Relaxed structures from a DFT study of SiH3 adsorbed on Ni/Si-terminated NiSi(111)

They can include metastable forms and reference structures, such as a clean host or a free molecule. Learned potentials proposed many of the starting structures, and made any amorphous part.

A slab (H3Ni42Si49), relaxed in rev-vdW-DF2 with the first 51 atoms held:
94
Lattice="12.2077 0 0 -3.6401 9.4845 0 0 0 25" pbc="T T F"
Si 10.925 0.632 6
Si 5.643 3.794 6
Si 0.36 6.955 6
Ni 10.224 2.833 6.214
Ni 4.942 5.995 6.214
Ni -0.341 9.156 6.214
Si 5.426 0.475 6.349
Si 0.144 3.637 6.349
Si 7.069 6.798 6.349
Si 1.746 1.488 6.425
Si 8.671 4.65 6.425
Si 3.389 7.811 6.425
Ni 3.874 2.291 6.56
Ni -1.409 5.453 6.56
Ni 5.516 8.614 6.56
Si 8.455 1.331 6.774
Si 3.172 4.492 6.774
Si -2.11 7.654 6.774
Ni 6.365 2.25 7.511
Ni 1.083 5.412 7.511
Ni 8.008 8.573 7.511
Ni -0.119 1.743 7.78
Ni 6.806 4.905 7.78
Ni 1.523 8.066 7.78
Si 9.998 2.662 8.517
Si 4.716 5.824 8.517
Si -0.567 8.985 8.517
Ni 2.372 1.702 8.731
Ni 9.297 4.863 8.731
Ni 4.015 8.025 8.731
Si 6.102 0.357 8.942
Si 4.499 2.505 8.866
Si 0.82 3.518 8.942
Si -0.783 5.667 8.866
Si 7.745 6.68 8.942
Si 6.142 8.828 8.866
Ni 8.229 1.16 9.077
Ni 2.947 4.321 9.077
Ni -2.336 7.483 9.077
Si 0.603 0.2 9.291
Si 7.528 3.361 9.291
Si 2.246 6.522 9.291
Ni 10.721 1.119 10.028
Ni 5.438 4.28 10.028
Ni 0.156 7.441 10.028
Ni 4.236 0.612 10.296
Ni -1.046 3.773 10.296
Ni 5.879 6.934 10.296
Si 2.147 1.531 11.033
Si 9.072 4.692 11.033
Si 3.789 7.854 11.033
Ni 6.723 0.561 11.222
Ni 1.423 3.715 11.245
Ni 8.368 6.877 11.228
Si 8.858 1.365 11.403
Si 3.57 4.506 11.414
Si -1.698 7.683 11.406
Si 5.163 2.37 11.499
Si -0.118 5.544 11.458
Si 6.807 8.691 11.465
Ni -3.259 9.474 11.548
Ni 7.307 3.173 11.582
Ni 2.02 6.332 11.579
Si 6.6 5.386 11.799
Si 1.327 8.554 11.793
Si -0.333 2.212 11.858
Ni 4.482 6.303 12.54
Ni -0.795 9.477 12.535
Ni 9.759 3.148 12.602
Ni -2.017 5.829 12.829
Ni 4.918 8.929 12.837
Ni 3.266 2.631 12.867
Si 6.55 0.315 13.623
Si 1.236 3.507 13.617
Si 8.177 6.619 13.63
Ni 5.713 2.545 13.725
Ni 0.437 5.733 13.679
Ni 7.361 8.845 13.682
Si 0.925 0.049 13.898
Si 2.578 6.393 13.939
Si 9.462 1.217 13.957
Si 7.839 3.258 13.958
Si 4.195 4.42 14.036
Ni 6.4 5.052 13.994
Si -1.063 7.598 14.03
Ni 1.145 8.213 13.988
Ni -0.52 1.904 14.145
Si 4.188 0.928 14.243
Si -1.174 4.235 14.233
Si 5.821 7.252 14.246
H -0.483 1.74 15.841
Si -1.069 3.16 16.272
H 9.881 2.829 17.002
H -0.001 3.669 17.179

A slab (H3Ni42Si49), relaxed in rev-vdW-DF2 with the first 51 atoms held:
94
Lattice="12.2077 0 0 -3.6401 9.4845 0 0 0 25" pbc="T T F"
Si 10.925 0.632 6
Si 5.643 3.794 6
Si 0.36 6.955 6
Ni 10.224 2.833 6.214
Ni 4.942 5.995 6.214
Ni -0.341 9.156 6.214
Si 5.426 0.475 6.349
Si 0.144 3.637 6.349
Si 7.069 6.798 6.349
Si 1.746 1.488 6.425
Si 8.671 4.65 6.425
Si 3.389 7.811 6.425
Ni 3.874 2.291 6.56
Ni -1.409 5.453 6.56
Ni 5.516 8.614 6.56
Si 8.455 1.331 6.774
Si 3.172 4.492 6.774
Si -2.11 7.654 6.774
Ni 6.365 2.25 7.511
Ni 1.083 5.412 7.511
Ni 8.008 8.573 7.511
Ni -0.119 1.743 7.78
Ni 6.806 4.905 7.78
Ni 1.523 8.066 7.78
Si 9.998 2.662 8.517
Si 4.716 5.824 8.517
Si -0.567 8.985 8.517
Ni 2.372 1.702 8.731
Ni 9.297 4.863 8.731
Ni 4.015 8.025 8.731
Si 6.102 0.357 8.942
Si 4.499 2.505 8.866
Si 0.82 3.518 8.942
Si -0.783 5.667 8.866
Si 7.745 6.68 8.942
Si 6.142 8.828 8.866
Ni 8.229 1.16 9.077
Ni 2.947 4.321 9.077
Ni -2.336 7.483 9.077
Si 0.603 0.2 9.291
Si 7.528 3.361 9.291
Si 2.246 6.522 9.291
Ni 10.721 1.119 10.028
Ni 5.438 4.28 10.028
Ni 0.156 7.441 10.028
Ni 4.236 0.612 10.296
Ni -1.046 3.773 10.296
Ni 5.879 6.934 10.296
Si 2.147 1.531 11.033
Si 9.072 4.692 11.033
Si 3.789 7.854 11.033
Ni 6.721 0.555 11.23
Ni 1.44 3.72 11.227
Ni 8.351 6.885 11.255
Si 8.858 1.353 11.409
Si 3.579 4.511 11.426
Si -1.71 7.662 11.417
Si 5.168 2.368 11.483
Si -0.116 5.529 11.5
Si 6.81 8.701 11.464
Ni 0.379 0.006 11.577
Ni 7.303 3.171 11.576
Ni 2.026 6.33 11.578
Si -0.315 2.228 11.792
Si 6.603 5.382 11.77
Si 1.321 8.546 11.799
Ni 9.77 3.14 12.543
Ni -0.802 9.458 12.543
Ni 4.479 6.301 12.587
Ni 4.927 8.948 12.823
Ni 3.284 2.608 12.855
Ni -2.014 5.782 12.868
Si 6.558 0.271 13.634
Si 1.276 3.459 13.634
Ni 5.734 2.51 13.706
Ni 0.438 5.692 13.725
Si 8.149 6.615 13.655
Ni 7.359 8.851 13.683
Si 0.924 0.035 13.934
Si 7.868 3.192 13.936
Ni 6.428 5.001 13.943
Si 2.572 6.399 13.946
Si 9.506 1.228 14.016
Ni -0.494 1.867 13.983
Si 4.219 4.383 14.016
Si -1.079 7.564 14.034
Ni 1.125 8.194 13.992
Si 4.201 0.912 14.23
Si -1.084 4.072 14.237
Si 5.781 7.273 14.278
Si 5.279 7.386 16.577
H 4.775 8.761 16.89
H 4.244 6.378 16.96
H 6.524 7.13 17.362

A slab (H3Ni42Si49), relaxed in rev-vdW-DF2 with the first 51 atoms held:
94
Lattice="12.2077 0 0 -3.6401 9.4845 0 0 0 25" pbc="T T F"
Si 10.925 0.632 6
Si 5.643 3.794 6
Si 0.36 6.955 6
Ni 10.224 2.833 6.214
Ni 4.942 5.995 6.214
Ni -0.341 9.156 6.214
Si 5.426 0.475 6.349
Si 0.144 3.637 6.349
Si 7.069 6.798 6.349
Si 1.746 1.488 6.425
Si 8.671 4.65 6.425
Si 3.389 7.811 6.425
Ni 3.874 2.291 6.56
Ni -1.409 5.453 6.56
Ni 5.516 8.614 6.56
Si 8.455 1.331 6.774
Si 3.172 4.492 6.774
Si -2.11 7.654 6.774
Ni 6.365 2.25 7.511
Ni 1.083 5.412 7.511
Ni 8.008 8.573 7.511
Ni -0.119 1.743 7.78
Ni 6.806 4.905 7.78
Ni 1.523 8.066 7.78
Si 9.998 2.662 8.517
Si 4.716 5.824 8.517
Si -0.567 8.985 8.517
Ni 2.372 1.702 8.731
Ni 9.297 4.863 8.731
Ni 4.015 8.025 8.731
Si 6.102 0.357 8.942
Si 4.499 2.505 8.866
Si 0.82 3.518 8.942
Si -0.783 5.667 8.866
Si 7.745 6.68 8.942
Si 6.142 8.828 8.866
Ni 8.229 1.16 9.077
Ni 2.947 4.321 9.077
Ni -2.336 7.483 9.077
Si 0.603 0.2 9.291
Si 7.528 3.361 9.291
Si 2.246 6.522 9.291
Ni 10.721 1.119 10.028
Ni 5.438 4.28 10.028
Ni 0.156 7.441 10.028
Ni 4.236 0.612 10.296
Ni -1.046 3.773 10.296
Ni 5.879 6.934 10.296
Si 2.147 1.531 11.033
Si 9.072 4.692 11.033
Si 3.789 7.854 11.033
Ni 6.727 0.559 11.2
Ni 1.44 3.735 11.227
Ni 8.37 6.882 11.223
Si 8.861 1.353 11.411
Si 3.577 4.522 11.381
Si -1.705 7.684 11.404
Si 5.18 2.37 11.468
Si -0.105 5.537 11.46
Si 6.811 8.69 11.495
Ni 0.379 0.011 11.58
Ni 7.308 3.173 11.585
Ni 2.033 6.362 11.615
Si -0.318 2.23 11.794
Si 6.609 5.393 11.795
Si 1.314 8.558 11.848
Ni 9.774 3.15 12.54
Ni 4.487 6.3 12.532
Ni -0.815 9.474 12.594
Ni 3.275 2.633 12.787
Ni -1.997 5.774 12.839
Ni 4.912 8.951 12.838
Si 6.565 0.391 13.565
Si 1.27 3.459 13.62
Si 8.179 6.645 13.62
Ni 5.729 2.579 13.711
Ni 0.436 5.692 13.678
Ni 7.327 8.867 13.733
Si 7.877 3.243 13.949
Si 0.888 0.059 13.954
Si 9.477 1.267 14.03
Ni -0.517 1.887 13.989
Si 4.233 4.378 14.01
Ni 6.432 5.057 13.988
Si 2.614 6.197 14.007
Si -1.123 7.553 13.983
Ni 1.066 8.299 14.12
Si 4.154 1.058 14.204
Si -1.09 4.089 14.245
Si 5.781 7.258 14.248
H 1.14 8.488 15.742
Si 2.492 7.571 15.895
H 3.564 8.518 16.327
H 2.009 6.766 17.059
